Relaxed structures from a DFT study of the reaction H* + H* → H2(g) (recombinative desorption) at neighbouring atoms of two dimers in one row (Si-H and Si-H) on otherwise clean Si(001)-2×1, with one As atom just under the site

They can include metastable forms and reference structures, such as a clean host or a free molecule. Learned potentials proposed many of the starting structures, and made any amorphous part.

A slab (AsH34Si111, net moment 1 μB), relaxed in r2SCAN+rVV10 with the first 64 atoms held:
146
Lattice="15.3748 0 0 0 15.3748 0 0 0 22.5" pbc="T T F"
H 1.922 0.789 6
H 5.766 0.789 6
H 9.609 0.789 6
H 13.453 0.789 6
H 1.922 3.055 6
H 5.766 3.055 6
H 9.609 3.055 6
H 13.453 3.055 6
H 1.922 4.633 6
H 5.766 4.633 6
H 9.609 4.633 6
H 13.453 4.633 6
H 1.922 6.899 6
H 5.766 6.899 6
H 9.609 6.899 6
H 13.453 6.899 6
H 1.922 8.476 6
H 5.766 8.476 6
H 9.609 8.476 6
H 13.453 8.476 6
H 1.922 10.742 6
H 5.766 10.742 6
H 9.609 10.742 6
H 13.453 10.742 6
H 1.922 12.32 6
H 5.766 12.32 6
H 9.609 12.32 6
H 13.453 12.32 6
H 1.922 14.586 6
H 5.766 14.586 6
H 9.609 14.586 6
H 13.453 14.586 6
Si 1.922 1.922 6.968
Si 5.766 1.922 6.968
Si 9.609 1.922 6.968
Si 13.453 1.922 6.968
Si 1.922 5.766 6.968
Si 5.766 5.766 6.968
Si 9.609 5.766 6.968
Si 13.453 5.766 6.968
Si 1.922 9.609 6.968
Si 5.766 9.609 6.968
Si 9.609 9.609 6.968
Si 13.453 9.609 6.968
Si 1.922 13.453 6.968
Si 5.766 13.453 6.968
Si 9.609 13.453 6.968
Si 13.453 13.453 6.968
Si 0 1.922 8.327
Si 3.844 1.922 8.327
Si 7.687 1.922 8.327
Si 11.531 1.922 8.327
Si 0 5.766 8.327
Si 3.844 5.766 8.327
Si 7.687 5.766 8.327
Si 11.531 5.766 8.327
Si 0 9.609 8.327
Si 3.844 9.609 8.327
Si 7.687 9.609 8.327
Si 11.531 9.609 8.327
Si 0 13.453 8.327
Si 3.844 13.453 8.327
Si 7.687 13.453 8.327
Si 11.531 13.453 8.327
Si 3.862 -0.001 9.687
Si 11.541 0.002 9.688
Si 15.314 0.002 9.677
Si 3.894 3.841 9.674
Si 7.673 3.842 9.679
Si 11.586 3.845 9.69
Si 15.346 3.845 9.688
Si 3.862 7.686 9.685
Si 7.644 7.689 9.682
Si 11.562 7.689 9.682
Si 15.319 7.686 9.678
Si 3.908 11.531 9.682
Si 7.673 11.533 9.687
Si 11.583 11.53 9.689
Si 15.354 11.53 9.688
Si 7.628 15.373 9.685
Si 1.945 3.842 10.938
Si 1.896 7.687 10.944
Si 9.6 7.732 10.945
Si 1.953 11.53 10.938
Si 1.89 15.372 10.939
Si 9.626 3.847 10.957
Si 9.631 11.533 10.958
Si 9.576 15.369 10.957
Si 13.428 0.006 11.131
Si 5.789 3.813 11.115
Si 5.753 7.706 11.129
Si 13.442 7.686 11.137
Si 5.794 11.53 11.14
Si 13.473 11.522 11.144
Si 5.74 15.36 11.144
Si 13.471 3.855 11.155
Si 9.725 5.8 12.225
Si 1.916 1.921 12.263
Si 9.602 1.924 12.285
Si 1.931 5.761 12.266
Si 1.927 9.61 12.27
Si 9.635 9.63 12.296
Si 9.582 13.45 12.28
Si 1.926 13.451 12.267
Si 5.752 1.911 12.548
Si 13.451 1.921 12.548
Si 5.711 5.748 12.477
Si 13.47 13.459 12.528
Si 13.438 5.779 12.565
Si 5.778 9.61 12.556
Si 13.443 9.6 12.551
Si 5.781 13.445 12.564
As 7.833 5.787 13.713
Si 0.104 1.814 13.804
Si 7.768 1.765 13.816
Si 3.726 2.025 13.801
Si 11.424 2.015 13.808
Si 3.741 5.65 13.819
Si 11.414 5.83 13.836
Si 0.108 5.875 13.799
Si 0.104 9.496 13.796
Si 11.427 9.504 13.804
Si 7.818 9.592 13.781
Si 3.747 9.72 13.799
Si 3.744 13.341 13.8
Si 11.447 13.402 13.771
Si 7.814 13.488 13.815
Si 0.111 13.558 13.799
Si 8.779 3.732 14.505
Si 0.986 3.845 14.537
Si 2.866 7.694 14.535
Si 0.988 11.524 14.532
Si 2.852 15.365 14.534
Si 10.506 0.006 14.551
Si 10.796 11.478 14.926
Si 8.595 7.717 15.012
Si 8.401 11.529 14.993
Si 10.965 3.9 15.183
Si 3.213 3.832 15.273
Si 0.644 7.686 15.255
Si 10.977 7.678 15.259
Si 3.212 11.53 15.26
Si 8.287 15.331 15.259
Si 0.629 15.372 15.259
H 7.825 7.519 16.275
H 7.888 11.517 16.393

A slab (AsH34Si111, net moment 1 μB), relaxed in r2SCAN+rVV10 with the first 64 atoms held:
146
Lattice="15.3748 0 0 0 15.3748 0 0 0 22.5" pbc="T T F"
H 1.922 0.789 6
H 5.766 0.789 6
H 9.609 0.789 6
H 13.453 0.789 6
H 1.922 3.055 6
H 5.766 3.055 6
H 9.609 3.055 6
H 13.453 3.055 6
H 1.922 4.633 6
H 5.766 4.633 6
H 9.609 4.633 6
H 13.453 4.633 6
H 1.922 6.899 6
H 5.766 6.899 6
H 9.609 6.899 6
H 13.453 6.899 6
H 1.922 8.476 6
H 5.766 8.476 6
H 9.609 8.476 6
H 13.453 8.476 6
H 1.922 10.742 6
H 5.766 10.742 6
H 9.609 10.742 6
H 13.453 10.742 6
H 1.922 12.32 6
H 5.766 12.32 6
H 9.609 12.32 6
H 13.453 12.32 6
H 1.922 14.586 6
H 5.766 14.586 6
H 9.609 14.586 6
H 13.453 14.586 6
Si 1.922 1.922 6.968
Si 5.766 1.922 6.968
Si 9.609 1.922 6.968
Si 13.453 1.922 6.968
Si 1.922 5.766 6.968
Si 5.766 5.766 6.968
Si 9.609 5.766 6.968
Si 13.453 5.766 6.968
Si 1.922 9.609 6.968
Si 5.766 9.609 6.968
Si 9.609 9.609 6.968
Si 13.453 9.609 6.968
Si 1.922 13.453 6.968
Si 5.766 13.453 6.968
Si 9.609 13.453 6.968
Si 13.453 13.453 6.968
Si 0 1.922 8.327
Si 3.844 1.922 8.327
Si 7.687 1.922 8.327
Si 11.531 1.922 8.327
Si 0 5.766 8.327
Si 3.844 5.766 8.327
Si 7.687 5.766 8.327
Si 11.531 5.766 8.327
Si 0 9.609 8.327
Si 3.844 9.609 8.327
Si 7.687 9.609 8.327
Si 11.531 9.609 8.327
Si 0 13.453 8.327
Si 3.844 13.453 8.327
Si 7.687 13.453 8.327
Si 11.531 13.453 8.327
Si 3.904 0.002 9.678
Si 7.675 0.001 9.686
Si 11.588 -0.001 9.688
Si 15.355 0 9.684
Si 3.858 3.844 9.685
Si 7.629 3.844 9.679
Si 11.549 3.844 9.686
Si 15.312 3.845 9.681
Si 3.896 7.687 9.675
Si 7.671 7.685 9.681
Si 11.584 7.687 9.69
Si 15.352 7.687 9.684
Si 3.865 11.531 9.689
Si 7.641 11.53 9.688
Si 11.556 11.531 9.683
Si 15.313 11.531 9.683
Si 1.951 0 10.937
Si 1.892 3.845 10.944
Si 9.578 3.835 10.945
Si 1.948 7.692 10.938
Si 1.893 11.532 10.942
Si 9.6 11.514 10.95
Si 9.624 7.702 10.958
Si 9.635 15.366 10.959
Si 5.79 0.006 11.129
Si 5.743 3.828 11.135
Si 13.427 3.845 11.141
Si 5.786 7.708 11.121
Si 13.477 7.691 11.142
Si 5.749 11.53 11.141
Si 13.43 11.528 11.144
Si 13.479 15.37 11.143
Si 9.655 5.76 12.249
Si 1.922 1.921 12.265
Si 9.618 1.919 12.28
Si 1.926 5.771 12.265
Si 1.921 9.61 12.27
Si 9.63 9.614 12.291
Si 9.644 13.433 12.27
Si 1.924 13.456 12.268
Si 13.461 1.921 12.545
Si 5.723 5.775 12.502
Si 13.446 5.767 12.544
Si 5.757 13.464 12.533
Si 5.767 1.916 12.554
Si 5.768 9.608 12.552
Si 13.433 9.607 12.554
Si 13.45 13.451 12.552
Si 3.735 1.81 13.801
Si 11.443 1.82 13.809
Si 0.11 2.022 13.802
Si 7.794 2.058 13.806
Si 0.105 5.665 13.799
As 7.818 5.752 13.76
Si 3.736 5.882 13.82
Si 11.43 5.894 13.828
Si 3.739 9.502 13.8
Si 11.413 9.498 13.808
Si 7.811 9.597 13.773
Si 0.096 9.718 13.795
Si 0.106 13.345 13.8
Si 7.795 13.431 13.757
Si 11.424 13.502 13.803
Si 3.738 13.568 13.801
Si 8.73 0.053 14.531
Si 2.853 3.842 14.531
Si 10.57 3.853 14.516
Si 0.986 7.695 14.534
Si 2.859 11.534 14.532
Si 0.997 15.368 14.537
Si 10.834 11.506 14.881
Si 8.53 7.707 14.997
Si 8.449 11.523 14.99
Si 0.632 3.845 15.248
Si 10.939 15.36 15.225
Si 3.221 0.001 15.27
Si 8.321 3.871 15.269
Si 3.21 7.699 15.272
Si 10.935 7.69 15.306
Si 0.636 11.529 15.251
H 7.781 7.549 16.278
H 7.899 11.55 16.375

A slab (AsH32Si111, net moment 1 μB), relaxed in r2SCAN+rVV10 with the first 64 atoms held:
144
Lattice="15.3748 0 0 0 15.3748 0 0 0 22.5" pbc="T T F"
H 1.922 0.789 6
H 5.766 0.789 6
H 9.609 0.789 6
H 13.453 0.789 6
H 1.922 3.055 6
H 5.766 3.055 6
H 9.609 3.055 6
H 13.453 3.055 6
H 1.922 4.633 6
H 5.766 4.633 6
H 9.609 4.633 6
H 13.453 4.633 6
H 1.922 6.899 6
H 5.766 6.899 6
H 9.609 6.899 6
H 13.453 6.899 6
H 1.922 8.476 6
H 5.766 8.476 6
H 9.609 8.476 6
H 13.453 8.476 6
H 1.922 10.742 6
H 5.766 10.742 6
H 9.609 10.742 6
H 13.453 10.742 6
H 1.922 12.32 6
H 5.766 12.32 6
H 9.609 12.32 6
H 13.453 12.32 6
H 1.922 14.586 6
H 5.766 14.586 6
H 9.609 14.586 6
H 13.453 14.586 6
Si 1.922 1.922 6.968
Si 5.766 1.922 6.968
Si 9.609 1.922 6.968
Si 13.453 1.922 6.968
Si 1.922 5.766 6.968
Si 5.766 5.766 6.968
Si 9.609 5.766 6.968
Si 13.453 5.766 6.968
Si 1.922 9.609 6.968
Si 5.766 9.609 6.968
Si 9.609 9.609 6.968
Si 13.453 9.609 6.968
Si 1.922 13.453 6.968
Si 5.766 13.453 6.968
Si 9.609 13.453 6.968
Si 13.453 13.453 6.968
Si 0 1.922 8.327
Si 3.844 1.922 8.327
Si 7.687 1.922 8.327
Si 11.531 1.922 8.327
Si 0 5.766 8.327
Si 3.844 5.766 8.327
Si 7.687 5.766 8.327
Si 11.531 5.766 8.327
Si 0 9.609 8.327
Si 3.844 9.609 8.327
Si 7.687 9.609 8.327
Si 11.531 9.609 8.327
Si 0 13.453 8.327
Si 3.844 13.453 8.327
Si 7.687 13.453 8.327
Si 11.531 13.453 8.327
Si 3.9 0.001 9.678
Si 7.671 0.002 9.685
Si 11.58 -0.001 9.693
Si 15.345 -0.001 9.692
Si 3.866 3.844 9.688
Si 7.64 3.847 9.684
Si 11.557 3.843 9.682
Si 15.321 3.843 9.677
Si 3.888 7.687 9.674
Si 7.65 7.688 9.672
Si 11.568 7.687 9.693
Si 15.343 7.689 9.688
Si 3.87 11.529 9.688
Si 7.649 11.526 9.689
Si 11.57 11.531 9.677
Si 15.322 11.532 9.677
Si 1.947 0.002 10.938
Si 1.897 3.843 10.943
Si 9.596 3.826 10.949
Si 1.94 7.69 10.94
Si 9.593 7.694 10.948
Si 1.899 11.534 10.941
Si 9.617 11.523 10.943
Si 9.623 0.01 10.964
Si 5.788 0.008 11.127
Si 5.752 3.826 11.143
Si 13.44 3.833 11.13
Si 5.774 7.701 11.122
Si 13.459 7.693 11.149
Si 5.758 11.525 11.14
Si 13.445 11.54 11.136
Si 13.466 15.372 11.159
Si 9.615 5.762 12.239
Si 1.927 1.921 12.27
Si 9.629 1.923 12.306
Si 1.931 5.768 12.266
Si 1.924 9.611 12.266
Si 9.616 9.609 12.284
Si 9.665 13.445 12.262
Si 1.923 13.457 12.267
Si 5.735 5.774 12.51
Si 13.467 5.755 12.528
Si 13.458 9.622 12.549
Si 5.75 13.459 12.525
Si 5.783 1.91 12.562
Si 13.448 1.929 12.56
Si 5.764 9.605 12.552
Si 13.437 13.445 12.568
Si 3.747 1.809 13.801
Si 11.424 1.89 13.814
Si 0.109 2.029 13.8
Si 7.803 2.062 13.824
Si 0.113 5.652 13.803
As 7.809 5.738 13.785
Si 11.433 5.715 13.774
Si 3.741 5.875 13.816
Si 3.736 9.497 13.802
Si 7.788 9.481 13.808
Si 0.11 9.722 13.803
Si 11.442 9.735 13.82
Si 0.104 13.345 13.799
Si 7.785 13.449 13.754
Si 11.406 13.442 13.824
Si 3.738 13.567 13.801
Si 8.757 0.056 14.519
Si 2.864 3.835 14.538
Si 0.986 7.687 14.533
Si 10.528 7.719 14.522
Si 2.865 11.533 14.533
Si 8.752 11.474 14.54
Si 0.992 15.373 14.534
Si 10.637 3.826 14.901
Si 10.959 15.362 15.148
Si 10.956 11.568 15.241
Si 3.218 0.001 15.266
Si 0.64 3.839 15.262
Si 8.252 3.872 15.336
Si 3.209 7.691 15.269
Si 8.285 7.65 15.258
Si 0.643 11.536 15.257

A slab (AsH36Si111, net moment 1 μB), relaxed in r2SCAN+rVV10 with the first 64 atoms held:
148
Lattice="15.3748 0 0 0 15.3748 0 0 0 22.5" pbc="T T F"
H 1.922 0.789 6
H 5.766 0.789 6
H 9.609 0.789 6
H 13.453 0.789 6
H 1.922 3.055 6
H 5.766 3.055 6
H 9.609 3.055 6
H 13.453 3.055 6
H 1.922 4.633 6
H 5.766 4.633 6
H 9.609 4.633 6
H 13.453 4.633 6
H 1.922 6.899 6
H 5.766 6.899 6
H 9.609 6.899 6
H 13.453 6.899 6
H 1.922 8.476 6
H 5.766 8.476 6
H 9.609 8.476 6
H 13.453 8.476 6
H 1.922 10.742 6
H 5.766 10.742 6
H 9.609 10.742 6
H 13.453 10.742 6
H 1.922 12.32 6
H 5.766 12.32 6
H 9.609 12.32 6
H 13.453 12.32 6
H 1.922 14.586 6
H 5.766 14.586 6
H 9.609 14.586 6
H 13.453 14.586 6
Si 1.922 1.922 6.968
Si 5.766 1.922 6.968
Si 9.609 1.922 6.968
Si 13.453 1.922 6.968
Si 1.922 5.766 6.968
Si 5.766 5.766 6.968
Si 9.609 5.766 6.968
Si 13.453 5.766 6.968
Si 1.922 9.609 6.968
Si 5.766 9.609 6.968
Si 9.609 9.609 6.968
Si 13.453 9.609 6.968
Si 1.922 13.453 6.968
Si 5.766 13.453 6.968
Si 9.609 13.453 6.968
Si 13.453 13.453 6.968
Si 0 1.922 8.327
Si 3.844 1.922 8.327
Si 7.687 1.922 8.327
Si 11.531 1.922 8.327
Si 0 5.766 8.327
Si 3.844 5.766 8.327
Si 7.687 5.766 8.327
Si 11.531 5.766 8.327
Si 0 9.609 8.327
Si 3.844 9.609 8.327
Si 7.687 9.609 8.327
Si 11.531 9.609 8.327
Si 0 13.453 8.327
Si 3.844 13.453 8.327
Si 7.687 13.453 8.327
Si 11.531 13.453 8.327
Si 3.906 0.002 9.681
Si 7.677 0 9.69
Si 11.578 0 9.696
Si 15.35 0 9.689
Si 3.865 3.844 9.687
Si 7.642 3.846 9.686
Si 11.555 3.843 9.685
Si 15.318 3.843 9.679
Si 3.89 7.688 9.672
Si 7.661 7.689 9.674
Si 11.577 7.687 9.69
Si 15.347 7.686 9.685
Si 3.862 11.532 9.685
Si 7.636 11.529 9.683
Si 11.557 11.53 9.679
Si 15.315 11.532 9.678
Si 1.951 0.002 10.938
Si 1.897 3.842 10.942
Si 1.943 7.689 10.938
Si 1.892 11.535 10.94
Si 9.596 11.521 10.937
Si 9.627 0 10.979
Si 9.595 3.822 10.955
Si 9.609 7.7 10.95
Si 5.793 0.012 11.134
Si 5.752 3.825 11.139
Si 13.437 3.832 11.136
Si 5.78 7.708 11.114
Si 13.468 7.683 11.143
Si 5.745 11.539 11.135
Si 13.435 11.535 11.134
Si 13.472 0 11.152
Si 9.664 5.762 12.231
Si 1.93 1.92 12.27
Si 9.637 1.919 12.315
Si 1.931 5.769 12.264
Si 1.918 9.61 12.263
Si 9.611 9.615 12.267
Si 9.634 13.431 12.266
Si 1.921 13.457 12.268
Si 5.729 5.781 12.495
Si 13.459 5.751 12.538
Si 5.749 9.615 12.536
Si 13.454 9.612 12.537
Si 5.759 13.465 12.536
Si 5.792 1.916 12.569
Si 13.447 1.923 12.563
Si 13.443 13.448 12.554
As 7.825 5.697 13.749
Si 3.751 1.812 13.8
Si 11.428 1.878 13.826
Si 0.11 2.029 13.8
Si 7.814 2.069 13.836
Si 0.113 5.651 13.801
Si 11.424 5.731 13.781
Si 3.742 5.88 13.814
Si 3.73 9.504 13.796
Si 7.79 9.622 13.754
Si 11.417 9.611 13.769
Si 0.103 9.716 13.798
Si 0.102 13.348 13.798
Si 7.796 13.428 13.765
Si 11.408 13.491 13.798
Si 3.739 13.569 13.801
Si 0.993 0 14.535
Si 8.733 0.051 14.534
Si 2.867 3.839 14.535
Si 0.987 7.686 14.532
Si 2.856 11.539 14.531
Si 10.693 3.822 14.914
Si 8.41 7.692 14.945
Si 10.815 7.673 14.968
Si 8.433 11.523 15.005
Si 10.838 11.538 14.992
Si 10.942 15.362 15.176
Si 3.218 0.004 15.265
Si 0.644 3.84 15.261
Si 3.213 7.697 15.267
Si 0.633 11.533 15.252
Si 8.305 3.868 15.354
H 7.813 7.547 16.302
H 11.297 7.672 16.38
H 7.874 11.523 16.388
H 11.357 11.51 16.39

A slab (AsH34Si111, net moment 1 μB), relaxed in r2SCAN+rVV10 with the first 64 atoms held:
146
Lattice="15.3748 0 0 0 15.3748 0 0 0 22.5" pbc="T T F"
H 1.922 0.789 6
H 5.766 0.789 6
H 9.609 0.789 6
H 13.453 0.789 6
H 1.922 3.055 6
H 5.766 3.055 6
H 9.609 3.055 6
H 13.453 3.055 6
H 1.922 4.633 6
H 5.766 4.633 6
H 9.609 4.633 6
H 13.453 4.633 6
H 1.922 6.899 6
H 5.766 6.899 6
H 9.609 6.899 6
H 13.453 6.899 6
H 1.922 8.476 6
H 5.766 8.476 6
H 9.609 8.476 6
H 13.453 8.476 6
H 1.922 10.742 6
H 5.766 10.742 6
H 9.609 10.742 6
H 13.453 10.742 6
H 1.922 12.32 6
H 5.766 12.32 6
H 9.609 12.32 6
H 13.453 12.32 6
H 1.922 14.586 6
H 5.766 14.586 6
H 9.609 14.586 6
H 13.453 14.586 6
Si 1.922 1.922 6.968
Si 5.766 1.922 6.968
Si 9.609 1.922 6.968
Si 13.453 1.922 6.968
Si 1.922 5.766 6.968
Si 5.766 5.766 6.968
Si 9.609 5.766 6.968
Si 13.453 5.766 6.968
Si 1.922 9.609 6.968
Si 5.766 9.609 6.968
Si 9.609 9.609 6.968
Si 13.453 9.609 6.968
Si 1.922 13.453 6.968
Si 5.766 13.453 6.968
Si 9.609 13.453 6.968
Si 13.453 13.453 6.968
Si 0 1.922 8.327
Si 3.844 1.922 8.327
Si 7.687 1.922 8.327
Si 11.531 1.922 8.327
Si 0 5.766 8.327
Si 3.844 5.766 8.327
Si 7.687 5.766 8.327
Si 11.531 5.766 8.327
Si 0 9.609 8.327
Si 3.844 9.609 8.327
Si 7.687 9.609 8.327
Si 11.531 9.609 8.327
Si 0 13.453 8.327
Si 3.844 13.453 8.327
Si 7.687 13.453 8.327
Si 11.531 13.453 8.327
Si 3.904 0.002 9.679
Si 7.675 0 9.689
Si 11.578 -0.001 9.696
Si 15.351 0 9.689
Si 3.862 3.844 9.685
Si 7.639 3.846 9.684
Si 11.554 3.844 9.685
Si 15.319 3.843 9.679
Si 3.891 7.687 9.672
Si 7.665 7.688 9.677
Si 11.576 7.687 9.692
Si 15.348 7.686 9.685
Si 3.863 11.532 9.684
Si 7.639 11.528 9.686
Si 11.556 11.529 9.681
Si 15.317 11.532 9.677
Si 1.951 0.003 10.938
Si 1.896 3.842 10.944
Si 1.944 7.688 10.938
Si 1.893 11.535 10.94
Si 9.599 11.521 10.946
Si 9.625 0 10.975
Si 9.592 3.825 10.953
Si 9.613 7.697 10.96
Si 5.79 0.012 11.13
Si 13.473 0.002 11.149
Si 5.748 3.824 11.135
Si 13.437 3.832 11.135
Si 5.779 7.708 11.113
Si 13.469 7.682 11.143
Si 5.744 11.538 11.134
Si 13.436 11.537 11.133
Si 9.658 5.76 12.244
Si 1.931 1.921 12.272
Si 9.629 1.92 12.305
Si 1.935 5.768 12.265
Si 1.92 9.61 12.263
Si 9.606 9.613 12.283
Si 9.631 13.432 12.272
Si 1.922 13.457 12.267
Si 5.724 5.777 12.491
Si 13.464 5.75 12.538
Si 5.746 9.615 12.534
Si 13.467 9.613 12.533
Si 5.756 13.467 12.532
Si 5.786 1.916 12.564
Si 13.448 1.924 12.561
Si 13.45 13.451 12.551
As 7.811 5.694 13.748
Si 3.751 1.812 13.804
Si 11.422 1.879 13.812
Si 0.11 2.029 13.8
Si 7.807 2.072 13.828
Si 0.116 5.652 13.802
Si 11.435 5.724 13.79
Si 3.744 5.877 13.818
Si 3.73 9.502 13.797
Si 7.779 9.622 13.76
Si 11.44 9.615 13.771
Si 0.109 9.718 13.801
Si 0.105 13.349 13.799
Si 7.788 13.431 13.763
Si 11.42 13.508 13.795
Si 3.739 13.57 13.801
Si 0.994 0.001 14.537
Si 8.722 0.056 14.531
Si 2.865 3.837 14.54
Si 0.991 7.686 14.534
Si 2.857 11.539 14.529
Si 10.677 3.814 14.901
Si 8.409 7.689 14.94
Si 10.8 7.674 14.915
Si 10.821 11.548 14.931
Si 8.427 11.527 15.001
Si 10.933 0 15.169
Si 3.22 0.003 15.267
Si 0.642 3.84 15.261
Si 3.216 7.696 15.27
Si 0.636 11.535 15.255
Si 8.284 3.866 15.353
H 7.821 7.536 16.3
H 7.877 11.533 16.387
